Relaxed point defects in GaCuLi2Cs2S4 (Ibam)

Each is one defect in a periodic cell, named by the atoms that it adds and removes. Nearby atoms may have rearranged, and its site needn't be the most stable one. Unless it was free, the lattice is the bulk crystal's, which may come from another functional.

Cs in place of one S atom (Cs13Cu6Ga6Li12S23, charge +2, atomic moments summing to 0.6 μB), loosely relaxed in r2SCAN:
60
Lattice="0 11.5208 0 8.6519 5.7604 -7.0096 -8.6519 5.7604 -7.0096" pbc="T T T"
Cs 1.66 13.207 -12.612
S -1.423 15.83 -11.867
S 1.544 18.662 -11.929
S -1.151 10.339 -11.799
Cu 0.094 17.291 -10.68
Li -2.793 8.779 -10.6
Li -2.886 14.219 -10.568
Ga -2.795 17.222 -10.598
Ga 2.809 17.293 -10.603
Li 0.046 20.06 -10.596
Li 2.816 8.702 -10.517
Cu -2.785 11.505 -10.528
Ga 0.121 11.458 -10.209
Li 3.143 14.583 -10.081
Li -0.278 14.714 -10.099
Cu 2.76 11.316 -10.019
S -1.406 18.586 -9.378
S -4.358 10.196 -9.296
S -4.161 15.892 -9.312
S 4.158 18.598 -9.306
S 4.313 12.828 -9.197
S 1.503 15.935 -9.22
S -1.366 12.855 -9.13
S 1.313 9.928 -8.969
Cs -4.009 7.209 -7.38
Cs -7.348 10.458 -7.35
Cs -7.117 15.586 -7.259
Cs 6.877 7.213 -7.227
Cs 1.354 7.127 -6.95
Cs -4.204 12.946 -7.025
Cs 7.175 12.994 -7.035
Cs 4.229 10.045 -6.908
Cs -1.512 10.1 -6.916
Cs 1.501 12.964 -6.889
Cs -1.384 15.804 -6.895
Cs 4.387 15.818 -6.925
S 1.52 4.368 -4.762
S -4.509 4.591 -4.777
S -1.595 7.104 -4.827
S 4.284 7.075 -4.847
S -4.532 10.084 -4.833
S 1.345 10.223 -4.753
S 4.45 12.843 -4.766
S -1.396 12.865 -4.724
Ga -2.976 5.793 -3.56
Cu -0.045 5.765 -3.593
Ga 2.924 5.75 -3.583
Li -0.031 8.545 -3.587
Li -2.877 8.739 -3.583
Li 2.919 8.748 -3.606
Li -0.036 2.985 -3.473
Cu -2.967 11.487 -3.511
Ga -0.024 11.522 -3.461
Cu 2.896 11.514 -3.487
Li -2.984 14.315 -3.547
Li 2.899 14.277 -3.477
S 1.535 7.144 -2.395
S -1.629 4.447 -2.306
S -1.418 10.143 -2.255
S 1.348 12.852 -2.132

Li in place of one S atom (Cs12Cu6Ga6Li13S23, charge +1), loosely relaxed in r2SCAN:
60
Lattice="0 11.5208 0 8.6519 5.7604 -7.0096 -8.6519 5.7604 -7.0096" pbc="T T T"
S -1.358 10.193 -11.887
S 1.523 18.675 -11.865
S -1.505 15.938 -11.81
Li 2.63 11.618 -11.355
Ga 0.095 11.816 -10.823
Li -2.886 8.795 -10.61
Cu -2.731 11.546 -10.564
Ga -2.882 17.3 -10.552
Cu 0.02 17.34 -10.582
Ga 2.845 17.334 -10.563
Li -0.044 20.114 -10.636
Li 2.868 8.764 -10.529
Li -2.899 14.282 -10.485
Li 2.967 14.509 -10.378
Li -0.118 14.587 -10.386
S 1.269 10.143 -9.259
S -4.402 10.194 -9.283
S 4.405 12.904 -9.323
S -4.256 15.959 -9.284
S 1.51 15.955 -9.259
S -1.519 18.662 -9.309
S 4.192 18.651 -9.25
S -1.358 12.908 -9.23
Cu 2.885 11.463 -9.044
Cs -4.326 7.29 -7.23
Cs -7.212 15.734 -7.188
Cs 7.097 7.185 -7.077
Cs -7.322 10.131 -7.078
Cs -1.516 10.135 -7.093
Cs -4.239 12.973 -7.07
Cs -1.397 15.869 -7.071
Cs 1.335 7.221 -7.029
Cs 7.224 12.976 -7.026
Cs 4.381 15.858 -6.979
Cs 4.317 9.931 -6.757
Cs 1.366 13.1 -6.804
S -4.261 4.432 -4.931
S -1.566 7.129 -4.859
S 1.485 4.432 -4.78
S 4.236 7.1 -4.775
S -4.486 10.175 -4.843
S 1.313 10.189 -4.793
S -1.417 12.873 -4.772
S 4.38 12.867 -4.807
Li -2.848 8.818 -3.671
Ga -2.894 5.736 -3.633
Li -0.055 3.007 -3.495
Cu -0.052 5.77 -3.533
Ga 2.876 5.763 -3.522
Li -0.029 8.528 -3.55
Li 2.857 8.746 -3.526
Cu -2.963 11.538 -3.51
Ga -0.051 11.524 -3.509
Cu 2.836 11.536 -3.515
Li -2.938 14.297 -3.533
Li 2.861 14.313 -3.507
S -1.621 4.437 -2.263
S 1.49 7.106 -2.263
S -1.423 10.16 -2.266
S 1.309 12.876 -2.216

Li in place of one S atom (Cs12Cu6Ga6Li13S23, charge +3), loosely relaxed in r2SCAN:
60
Lattice="0 11.5208 0 8.6519 5.7604 -7.0096 -8.6519 5.7604 -7.0096" pbc="T T T"
S -0.9 10.205 -12.004
S -1.446 16.038 -11.876
Li 1.57 9.842 -11.667
S 1.583 18.811 -11.744
Li -2.909 14.447 -10.686
Li -2.845 8.826 -10.601
Ga -2.841 17.369 -10.58
Ga 2.901 17.345 -10.514
Cu 0.019 17.391 -10.518
Li -0.17 14.813 -10.359
Li -0.029 19.953 -10.426
Li 3.036 14.525 -10.34
Li 3.023 8.627 -10.243
Ga -0.414 11.291 -10.192
Cu -3.064 11.843 -10.192
Cu 3.04 11.355 -10.045
S -4.185 15.985 -9.351
S -4.366 10.229 -9.295
S -1.339 13.018 -9.286
S 1.516 15.983 -9.262
S 1.29 10.257 -9.182
S 4.367 12.945 -9.209
S 4.286 18.587 -9.166
S -1.534 18.696 -9.229
Cs -7.07 15.803 -7.57
Cs -4.401 7.254 -7.148
Cs 7.127 7.269 -7.136
Cs -7.291 10.214 -7.124
Cs 7.295 13.013 -7.104
Cs 1.358 7.223 -6.971
Cs -4.283 13.051 -6.973
Cs -1.418 15.901 -6.961
Cs 4.44 15.862 -6.986
Cs -1.594 10.08 -6.855
Cs 4.294 10.114 -6.898
Cs 1.524 13.064 -6.931
S 1.517 4.452 -4.843
S -1.626 7.118 -4.846
S 4.296 7.126 -4.825
S -4.487 10.209 -4.83
S 1.356 10.24 -4.821
S -1.406 12.927 -4.832
S 4.469 12.956 -4.837
S -4.504 4.481 -4.735
Li -0.023 3.047 -3.564
Cu -0.043 5.787 -3.58
Ga 2.865 5.784 -3.589
Li -0.03 8.556 -3.613
Li -2.88 8.797 -3.577
Li 2.902 8.776 -3.615
Cu -2.903 11.544 -3.559
Ga -0.024 11.593 -3.576
Cu 2.91 11.603 -3.598
Li 2.888 14.346 -3.58
Ga -2.944 5.822 -3.532
Li -2.899 14.304 -3.51
S -1.604 4.465 -2.306
S 1.516 7.127 -2.342
S -1.374 10.207 -2.315
S 1.349 12.944 -2.295

Li in place of one S atom (Cs12Cu6Ga6Li13S23, charge -1), loosely relaxed in r2SCAN:
60
Lattice="0 11.5208 0 8.6519 5.7604 -7.0096 -8.6519 5.7604 -7.0096" pbc="T T T"
Li 1.378 12.935 -12.426
S -1.586 9.981 -11.903
S -1.542 15.869 -11.795
S 1.54 18.626 -11.807
Ga -0.091 11.761 -10.874
Cu 2.799 11.809 -10.853
Li -0.056 20.151 -10.579
Li -2.945 8.669 -10.534
Li 2.862 8.847 -10.53
Li -2.931 14.237 -10.455
Li 3.054 14.281 -10.54
Ga -2.895 17.226 -10.507
Cu 0.02 17.263 -10.549
Ga 2.912 17.29 -10.541
Cu -2.67 11.417 -10.428
Li -0.117 14.455 -10.363
S 1.31 10.305 -9.451
S 1.562 15.9 -9.301
S -1.504 18.572 -9.263
S -4.423 10.166 -9.217
S -4.268 15.919 -9.208
S 4.222 18.645 -9.23
S -1.497 12.917 -9.08
S 4.543 12.907 -9.145
Cs -4.178 7.223 -7.08
Cs 1.353 7.231 -7.071
Cs 6.919 7.164 -7.051
Cs -1.432 10.113 -7.072
Cs 4.188 10.087 -7.067
Cs 1.494 12.927 -7.136
Cs -7.256 10.177 -7.019
Cs 7.276 12.93 -6.979
Cs -4.234 12.985 -6.971
Cs -1.347 15.826 -6.966
Cs 4.329 15.779 -7.014
Cs -7.132 15.764 -6.905
S -4.149 4.388 -4.783
S 1.527 4.384 -4.753
S -1.501 7.115 -4.77
S 4.204 7.105 -4.796
S -4.33 10.228 -4.793
S 1.345 10.183 -4.77
S 4.337 12.785 -4.734
S -1.279 12.89 -4.724
Ga -2.9 5.778 -3.481
Cu -0.008 5.753 -3.492
Ga 2.907 5.753 -3.504
Li 0.009 8.533 -3.489
Li 2.876 8.735 -3.513
Li -2.833 8.759 -3.487
Cu -2.844 11.539 -3.502
Li -2.861 14.302 -3.487
Li 0.009 2.99 -3.427
Ga 0.03 11.529 -3.439
Cu 2.8 11.507 -3.418
Li 2.861 14.269 -3.44
S -1.522 4.408 -2.187
S 1.535 7.099 -2.211
S -1.322 10.176 -2.191
S 1.342 12.873 -2.048

Li in place of one S atom (Cs12Cu6Ga6Li13S23, charge -3), loosely relaxed in r2SCAN:
60
Lattice="0 11.5208 0 8.6519 5.7604 -7.0096 -8.6519 5.7604 -7.0096" pbc="T T T"
Li 1 13.37 -12.227
S -0.557 15.121 -12.047
S -1.468 9.898 -11.86
S 1.571 18.628 -11.782
Cu 2.856 12.062 -11.474
Li -2.575 14.175 -10.79
Ga -3.118 16.827 -10.818
Ga 0.27 11.482 -10.67
Cu -0.121 16.89 -10.613
Li -2.954 20.004 -10.627
Li 3.113 14.342 -10.49
Ga 2.88 17.296 -10.509
Li 2.8 8.858 -10.441
Li -0.08 19.947 -10.449
Cu -2.331 11.219 -10.246
Li 0.096 14.285 -10.028
S -1.539 18.314 -9.473
S -4.345 10.278 -9.378
S 4.219 18.666 -9.218
S 1.191 9.973 -9.074
S 4.596 13.03 -9.063
S 1.676 15.881 -9.147
S -1.512 12.908 -8.984
S -4.567 15.958 -8.925
Cs -4.179 7.342 -7.258
Cs -7.016 10.259 -7.214
Cs 6.915 7.083 -7.101
Cs 1.253 7.166 -7.058
Cs 1.472 12.938 -7.064
Cs 4.136 10.132 -7.041
Cs -4.291 13.07 -7.02
Cs -7.28 15.781 -6.953
Cs -1.478 15.859 -7.032
Cs -1.518 10.128 -6.935
Cs 4.388 15.801 -6.899
Cs 7.216 12.649 -6.667
S 4.132 7.277 -4.879
S 1.454 4.511 -4.762
S -1.573 7.157 -4.794
S 1.293 10.234 -4.762
S -4.333 10.279 -4.784
S 4.06 13.011 -4.848
S -4.269 4.47 -4.721
S -1.336 12.971 -4.74
Ga 2.917 5.889 -3.589
Li 2.785 2.894 -3.519
Li -0.049 3.08 -3.45
Cu -0.083 5.827 -3.49
Li -0.014 8.585 -3.519
Li -2.838 8.812 -3.47
Li 2.892 8.875 -3.468
Cu -2.859 11.6 -3.494
Ga 0.023 11.597 -3.465
Li -2.921 14.362 -3.483
Ga -2.97 5.868 -3.448
Cu 3.02 11.69 -3.29
S 1.498 7.163 -2.264
S -1.585 4.464 -2.2
S -1.341 10.222 -2.217
S 1.269 12.981 -2.115

Li in place of one S atom (Cs12Cu6Ga6Li13S23, charge +2, atomic moments summing to 0.5 μB), loosely relaxed in r2SCAN:
60
Lattice="0 11.5208 0 8.6519 5.7604 -7.0096 -8.6519 5.7604 -7.0096" pbc="T T T"
S -0.902 10.247 -11.862
S -1.461 16.021 -11.849
Li 1.529 9.754 -11.653
S 1.562 18.801 -11.717
Li -2.806 8.859 -10.588
Li -2.882 14.393 -10.619
Ga -2.855 17.355 -10.568
Ga 2.903 17.344 -10.514
Cu 0.002 17.393 -10.505
Ga 0.195 11.683 -10.429
Li 2.932 14.457 -10.434
Li -0.056 8.521 -10.317
Cu -2.973 11.783 -10.293
Li -0.153 14.744 -10.348
Li 3.018 8.668 -10.16
Cu 2.757 11.517 -10.179
S -4.369 10.236 -9.299
S -1.305 12.938 -9.275
S 4.313 12.925 -9.264
S -4.209 15.975 -9.338
S 1.521 15.989 -9.258
S 4.306 18.57 -9.166
S -1.56 18.67 -9.206
S 1.367 10.111 -9.065
Cs -7.107 15.816 -7.527
Cs 7.132 7.227 -7.063
Cs -4.408 7.253 -7.118
Cs -7.307 10.219 -7.126
Cs 7.29 13.046 -7.057
Cs 1.351 7.205 -6.955
Cs -1.557 10.126 -6.996
Cs -4.281 13.041 -7.004
Cs 4.427 15.844 -6.993
Cs -1.414 15.874 -6.984
Cs 4.291 10.123 -6.927
Cs 1.513 13.042 -6.939
S -4.497 10.212 -4.851
S 1.516 4.45 -4.83
S -1.634 7.108 -4.849
S 4.287 7.124 -4.839
S 1.345 10.24 -4.816
S -1.409 12.926 -4.837
S 4.465 12.955 -4.826
S -4.521 4.481 -4.722
Li -0.035 3.049 -3.558
Cu -0.054 5.789 -3.582
Ga 2.887 5.787 -3.585
Li -0.047 8.552 -3.621
Li -2.917 8.791 -3.597
Li 2.903 8.775 -3.618
Cu -2.904 11.534 -3.576
Ga -0.042 11.583 -3.576
Cu 2.904 11.602 -3.594
Li 2.893 14.351 -3.561
Ga -2.982 5.808 -3.545
Li -2.909 14.3 -3.509
S -1.617 4.472 -2.3
S 1.514 7.13 -2.346
S -1.389 10.19 -2.319
S 1.331 12.938 -2.293

Li in place of one S atom (Cs12Cu6Ga6Li13S23, charge -2, atomic moments summing to 0.4 μB), relaxed in r2SCAN:
60
Lattice="0 11.5208 0 8.6519 5.7604 -7.0096 -8.6519 5.7604 -7.0096" pbc="T T T"
Li 1.005 13.314 -12.205
S -0.494 15.092 -12.027
S -1.295 10.049 -11.835
S 1.555 18.638 -11.805
Cu 2.738 11.947 -10.951
Ga -3.068 16.863 -10.86
Li -2.55 14.194 -10.773
Cu -0.101 16.931 -10.642
Li -2.897 20.068 -10.639
Ga 0.314 11.472 -10.489
Li 3.01 14.466 -10.525
Ga 2.859 17.319 -10.52
Li 2.783 8.843 -10.446
Li -0.043 19.946 -10.439
Cu -2.35 11.254 -10.257
Li 0.136 14.339 -9.984
S -1.531 18.353 -9.479
S -4.308 10.273 -9.371
S 4.327 12.918 -9.27
S 4.205 18.684 -9.247
S 1.684 15.926 -9.111
S 1.209 9.932 -8.996
S -1.398 12.87 -9.003
S -4.505 15.942 -8.99
Cs -7.023 10.264 -7.266
Cs 6.915 7.148 -7.164
Cs -4.245 7.275 -7.225
Cs -4.261 13.05 -7.06
Cs -1.476 15.877 -7.054
Cs 1.28 7.155 -7.003
Cs 4.129 10.128 -7.015
Cs 1.47 12.967 -6.981
Cs -7.243 15.754 -7.006
Cs -1.534 10.1 -6.93
Cs 4.43 15.806 -6.907
Cs 7.201 12.674 -6.69
S 4.187 7.251 -4.871
S 4.117 13.043 -4.863
S -4.364 4.517 -4.773
S 1.469 4.5 -4.75
S -1.593 7.15 -4.797
S -4.381 10.271 -4.814
S 1.3 10.241 -4.742
S -1.364 12.958 -4.738
Ga 2.944 5.873 -3.593
Li -0.052 3.071 -3.461
Ga -2.97 5.825 -3.513
Cu -0.067 5.828 -3.507
Li -0.021 8.581 -3.517
Li -2.903 8.795 -3.508
Li 2.912 8.851 -3.486
Cu -2.897 11.585 -3.505
Ga -0.006 11.582 -3.461
Li -2.963 14.365 -3.523
Li 2.812 14.401 -3.516
Cu 3.023 11.658 -3.36
S 1.513 7.156 -2.288
S -1.622 4.479 -2.229
S -1.388 10.193 -2.227
S 1.272 12.954 -2.131

Li in place of one S atom (Cs12Cu6Ga6Li13S23, charge -4, atomic moments summing to 0.4 μB), relaxed in r2SCAN:
60
Lattice="0 11.5208 0 8.6519 5.7604 -7.0096 -8.6519 5.7604 -7.0096" pbc="T T T"
Li 0.967 13.322 -12.128
S -1.483 9.97 -11.953
S -0.586 15.082 -11.953
S 1.57 18.66 -11.769
Ga -3.091 16.922 -10.82
Li -3.003 20.226 -10.651
Li -2.746 14.203 -10.649
Li -0.051 8.633 -10.496
Li 2.859 8.829 -10.467
Cu -1.27 11.609 -10.512
Cu -0.206 16.847 -10.504
Ga 2.824 17.272 -10.494
Ga 1.189 11.88 -10.262
Li 2.976 14.099 -10.316
Li 0.015 14.208 -9.894
S -1.529 18.445 -9.47
S -4.527 10.175 -9.294
S 4.221 18.63 -9.219
S 1.62 15.927 -9.095
S 1.402 9.943 -8.983
S 4.694 12.998 -9.006
S -4.576 15.949 -8.99
S -1.702 13.026 -8.861
Cs -4.228 7.348 -7.376
Cs -7.125 10.248 -7.237
Cs 6.917 7.059 -7.086
Cs 1.251 7.199 -7.051
Cs -1.57 10.144 -7.121
Cs -7.403 15.666 -7.079
Cs -1.506 15.895 -7.063
Cs 4.192 10.127 -6.983
Cs -4.404 13.046 -6.991
Cs 1.39 12.984 -6.925
Cs 4.357 15.813 -6.913
Cs 7.222 12.688 -6.581
Cu -5.735 6.035 -4.887
S 4.053 7.289 -4.894
S 1.411 4.509 -4.782
S -1.604 7.159 -4.824
S -4.465 10.157 -4.768
S 1.242 10.206 -4.797
S -1.424 12.921 -4.771
S 4.06 13.049 -4.845
S -4.129 4.41 -4.741
Ga 2.926 5.844 -3.568
Li -0.069 8.566 -3.555
Li -0.076 3.04 -3.505
Cu -0.126 5.807 -3.523
Li -2.899 8.775 -3.506
Li 2.821 8.845 -3.486
Cu -2.968 11.529 -3.53
Ga -0.045 11.565 -3.514
Li 2.723 14.401 -3.514
Ga -2.911 5.837 -3.415
Li -2.897 14.302 -3.44
Cu 2.989 11.674 -3.35
S 1.442 7.138 -2.299
S -1.41 10.198 -2.275
S -1.549 4.41 -2.171
S 1.218 12.937 -2.181

Li in place of one Ga atom (Cs12Cu6Ga5Li13S24, charge -2), relaxed in r2SCAN:
60
Lattice="0 11.5208 0 8.6519 5.7604 -7.0096 -8.6519 5.7604 -7.0096" pbc="T T T"
S -1.46 10.071 -11.87
S 1.462 12.973 -11.871
S -1.553 15.944 -11.783
S 1.556 18.624 -11.781
Li -2.902 8.754 -10.587
Li 2.904 14.289 -10.589
Li 0 8.671 -10.515
Cu -2.661 11.524 -10.519
Li 0.001 11.522 -10.516
Cu 2.664 11.521 -10.516
Li 0.002 14.374 -10.517
Ga -2.919 17.283 -10.515
Cu 0.001 17.284 -10.514
Ga 2.921 17.282 -10.515
Li 2.904 8.753 -10.44
Li -2.9 14.29 -10.442
S 1.462 10.072 -9.16
S -4.442 10.152 -9.241
S 4.442 12.891 -9.24
S -1.46 12.973 -9.159
S 1.556 15.94 -9.249
S -4.299 15.967 -9.217
S -1.552 18.622 -9.246
S 4.301 18.595 -9.214
Cs -1.478 10.123 -7.159
Cs 1.481 12.921 -7.161
Cs 1.358 7.22 -7.055
Cs -1.353 15.824 -7.052
Cs -4.402 7.226 -6.982
Cs -7.295 10.064 -6.965
Cs 4.252 10.058 -7.037
Cs -4.245 12.987 -7.041
Cs 7.298 12.981 -6.969
Cs 4.406 15.818 -6.98
Cs 7.175 7.162 -6.862
Cs -7.17 15.884 -6.86
S -4.21 4.395 -4.78
S 1.525 4.417 -4.798
S -1.523 7.108 -4.797
S 4.212 7.13 -4.778
S -4.35 10.21 -4.806
S 1.326 10.166 -4.801
S 4.353 12.838 -4.803
S -1.324 12.881 -4.799
Li 0.001 2.996 -3.506
Ga -2.901 5.762 -3.506
Cu 0.001 5.762 -3.506
Ga 2.902 5.761 -3.505
Li 0.001 8.528 -3.506
Li -2.863 8.757 -3.507
Li 2.864 8.758 -3.504
Cu -2.828 11.523 -3.505
Ga 0.001 11.523 -3.506
Cu 2.828 11.522 -3.505
Li -2.864 14.287 -3.505
Li 2.864 14.287 -3.506
S -1.524 4.416 -2.216
S 1.525 7.106 -2.213
S -1.323 10.164 -2.213
S 1.325 12.879 -2.209

Li in place of one Ga atom (Cs12Cu6Ga5Li13S24, charge -1, atomic moments summing to 0.8 μB), relaxed in r2SCAN:
60
Lattice="0 11.5208 0 8.6519 5.7604 -7.0096 -8.6519 5.7604 -7.0096" pbc="T T T"
S -1.475 10.105 -11.823
S 1.479 12.934 -11.818
S -1.539 15.943 -11.79
S 1.548 18.625 -11.786
Li -2.905 8.726 -10.569
Li 2.908 14.322 -10.571
Li 0.002 8.648 -10.517
Li 2.908 8.722 -10.459
Cu -2.718 11.524 -10.52
Li -0.008 11.523 -10.513
Cu 2.718 11.522 -10.516
Li -2.905 14.32 -10.459
Li 0.001 14.396 -10.514
Ga -2.901 17.284 -10.515
Cu 0.004 17.283 -10.515
Ga 2.911 17.282 -10.515
S -4.437 10.166 -9.267
S 4.434 12.876 -9.265
S 1.479 10.109 -9.212
S -1.476 12.939 -9.208
S 1.548 15.94 -9.244
S -4.285 15.972 -9.218
S -1.538 18.623 -9.24
S 4.288 18.593 -9.215
Cs 1.357 7.218 -7.053
Cs -1.48 10.103 -7.11
Cs 1.486 12.938 -7.114
Cs -4.385 7.231 -7.012
Cs -7.296 10.065 -6.967
Cs 4.267 10.053 -7.008
Cs -4.268 12.994 -7.01
Cs 7.295 12.975 -6.973
Cs -1.357 15.829 -7.048
Cs 4.384 15.811 -7.011
Cs 7.173 7.181 -6.912
Cs -7.164 15.867 -6.907
S -4.217 4.408 -4.756
S 1.518 4.415 -4.803
S -1.517 7.111 -4.803
S 4.217 7.117 -4.752
S -4.364 10.211 -4.806
S 1.335 10.17 -4.805
S 4.367 12.834 -4.803
S -1.332 12.878 -4.801
Li 0.001 2.99 -3.504
Ga -2.858 5.762 -3.506
Cu -0.002 5.762 -3.505
Ga 2.859 5.761 -3.504
Li 0.001 8.533 -3.507
Li -2.86 8.761 -3.52
Li 2.862 8.761 -3.492
Cu -2.835 11.522 -3.506
Ga 0.002 11.523 -3.506
Cu 2.84 11.523 -3.506
Li -2.86 14.283 -3.491
Li 2.862 14.284 -3.518
S -1.517 4.412 -2.209
S 1.517 7.109 -2.208
S -1.331 10.166 -2.211
S 1.335 12.875 -2.207

Cu in place of one S atom (Cs12Cu7Ga6Li12S23, charge -3), loosely relaxed in r2SCAN:
60
Lattice="0 11.5208 0 8.6519 5.7604 -7.0096 -8.6519 5.7604 -7.0096" pbc="T T T"
Cu 1.49 13.168 -12.157
S -1.568 9.912 -11.9
S -1.618 15.962 -11.772
S 1.535 18.628 -11.758
Ga 0.134 11.796 -10.893
Cu 2.646 11.616 -10.677
Li 3.022 14.226 -10.56
Li -0.077 14.473 -10.625
Li -2.955 8.682 -10.535
Cu -2.448 11.447 -10.452
Ga 2.9 17.25 -10.532
Ga -2.969 17.274 -10.503
Cu -0.02 17.279 -10.523
Li -0.028 8.655 -10.434
Li 2.86 8.755 -10.373
Li -2.92 14.273 -10.449
S 1.536 15.875 -9.298
S -4.423 10.175 -9.246
S -4.331 15.943 -9.199
S 4.28 18.548 -9.22
S -1.575 18.58 -9.226
S 4.59 12.938 -9.103
S -1.488 12.997 -9.067
S 1.408 9.856 -8.925
Cs 1.493 12.869 -7.243
Cs -1.484 10.099 -7.092
Cs -7.298 10.189 -7.06
Cs 1.349 7.097 -7.014
Cs 7.041 7.228 -7.005
Cs -4.355 7.268 -7.018
Cs 4.233 10.058 -7.026
Cs -4.3 12.993 -6.986
Cs 7.354 12.968 -6.956
Cs -1.367 15.818 -7.019
Cs 4.383 15.798 -6.99
Cs -7.174 16.051 -6.781
S 1.533 4.405 -4.772
S -1.534 7.095 -4.786
S 4.218 7.128 -4.786
S -4.316 10.219 -4.788
S 1.327 10.157 -4.819
S 4.308 12.839 -4.787
S -1.312 12.888 -4.791
S -4.193 4.354 -4.711
Li 0.002 2.989 -3.5
Ga -2.923 5.773 -3.462
Cu -0.007 5.761 -3.507
Ga 2.923 5.772 -3.513
Li 0.006 8.533 -3.521
Li -2.826 8.762 -3.474
Li 2.862 8.762 -3.53
Cu -2.809 11.512 -3.503
Ga 0.026 11.525 -3.508
Cu 2.802 11.519 -3.508
Li -2.862 14.264 -3.479
Li 2.853 14.29 -3.49
S 1.537 7.136 -2.254
S -1.513 4.408 -2.214
S -1.289 10.163 -2.208
S 1.33 12.888 -2.208

Cu in place of one S atom (Cs12Cu7Ga6Li12S23, charge -2, atomic moments summing to 0.3 μB), loosely relaxed in r2SCAN:
60
Lattice="0 11.5208 0 8.6519 5.7604 -7.0096 -8.6519 5.7604 -7.0096" pbc="T T T"
Cu 1.53 13.008 -12.012
S -1.578 9.924 -11.884
S -1.589 15.925 -11.77
S 1.539 18.627 -11.767
Ga 0.036 11.671 -10.791
Cu 2.845 11.576 -10.567
Li 3.041 14.274 -10.572
Li 2.88 8.768 -10.462
Li -2.94 14.251 -10.452
Li -0.069 14.428 -10.543
Ga -2.945 17.252 -10.508
Cu -0.003 17.258 -10.524
Ga 2.909 17.265 -10.529
Li -0.05 20.121 -10.515
Li -2.963 20.176 -10.537
Cu -2.556 11.362 -10.357
S -4.419 10.187 -9.264
S 1.553 15.884 -9.29
S 1.381 10.112 -9.202
S -4.319 15.943 -9.208
S -1.552 18.579 -9.239
S 4.255 18.599 -9.22
S 4.536 12.909 -9.14
S -1.513 12.96 -9.065
Cs 1.491 12.931 -7.168
Cs 1.344 7.194 -7.069
Cs -1.478 10.111 -7.073
Cs -4.34 7.261 -7.023
Cs -7.271 10.134 -7.03
Cs 4.223 10.072 -7.035
Cs -4.3 12.995 -6.991
Cs 7.322 12.952 -6.972
Cs -1.378 15.824 -7.017
Cs 4.376 15.811 -7
Cs 7.086 7.191 -6.948
Cs -7.159 16.001 -6.824
S -4.17 4.368 -4.754
S 1.522 4.421 -4.792
S -1.526 7.112 -4.782
S 4.183 7.157 -4.817
S -4.314 10.234 -4.788
S 1.315 10.171 -4.819
S 4.327 12.817 -4.786
S -1.318 12.897 -4.787
Li -0.001 3.003 -3.496
Ga -2.896 5.772 -3.478
Cu 0 5.772 -3.5
Ga 2.904 5.792 -3.53
Li 0.003 8.543 -3.506
Li -2.833 8.769 -3.481
Li 2.852 8.768 -3.53
Cu -2.82 11.537 -3.494
Ga 0.012 11.538 -3.502
Cu 2.806 11.52 -3.498
Li -2.859 14.281 -3.477
Li 2.853 14.294 -3.509
S -1.517 4.415 -2.207
S 1.529 7.135 -2.233
S -1.306 10.179 -2.199
S 1.329 12.893 -2.203

Cu in place of one Ga atom (Cs12Cu7Ga5Li12S24, charge -2), loosely relaxed in r2SCAN:
60
Lattice="0 11.5208 0 8.6519 5.7604 -7.0096 -8.6519 5.7604 -7.0096" pbc="T T T"
S -1.423 10.072 -11.896
S 1.425 12.973 -11.895
S -1.55 15.94 -11.781
S 1.555 18.628 -11.778
Li -2.883 8.759 -10.595
Li 2.887 14.284 -10.595
Li 0.001 8.703 -10.515
Cu -2.586 11.525 -10.518
Cu -0.003 11.522 -10.515
Cu 2.584 11.521 -10.516
Li 0.002 14.346 -10.515
Ga -2.91 17.283 -10.515
Cu 0.002 17.284 -10.514
Ga 2.914 17.282 -10.515
Li 2.886 8.758 -10.433
Li -2.882 14.285 -10.435
S -4.419 10.154 -9.251
S 1.555 15.937 -9.251
S 4.421 12.888 -9.248
S -4.284 15.967 -9.214
S -1.551 18.626 -9.249
S 4.287 18.597 -9.212
S 1.424 10.072 -9.135
S -1.422 12.973 -9.135
Cs -1.474 10.123 -7.157
Cs 1.475 12.921 -7.158
Cs -4.406 7.223 -6.986
Cs 1.357 7.217 -7.048
Cs -7.296 10.067 -6.972
Cs 4.246 10.062 -7.035
Cs -4.241 12.984 -7.038
Cs 7.299 12.979 -6.976
Cs -1.354 15.826 -7.045
Cs 4.411 15.82 -6.984
Cs 7.178 7.162 -6.865
Cs -7.176 15.884 -6.863
S -4.232 4.397 -4.772
S 1.535 4.421 -4.792
S -1.533 7.105 -4.789
S 4.236 7.127 -4.768
S -4.364 10.209 -4.809
S 1.335 10.165 -4.799
S 4.368 12.838 -4.807
S -1.332 12.881 -4.797
Li 0.002 2.995 -3.506
Ga -2.918 5.762 -3.505
Cu 0.001 5.761 -3.506
Ga 2.92 5.761 -3.505
Li 0.002 8.528 -3.506
Li -2.875 8.758 -3.509
Li 2.877 8.758 -3.502
Cu -2.84 11.522 -3.505
Ga 0.001 11.523 -3.506
Cu 2.841 11.522 -3.505
Li -2.876 14.286 -3.502
Li 2.877 14.286 -3.509
S -1.532 4.418 -2.222
S 1.534 7.102 -2.22
S -1.332 10.163 -2.214
S 1.334 12.879 -2.212
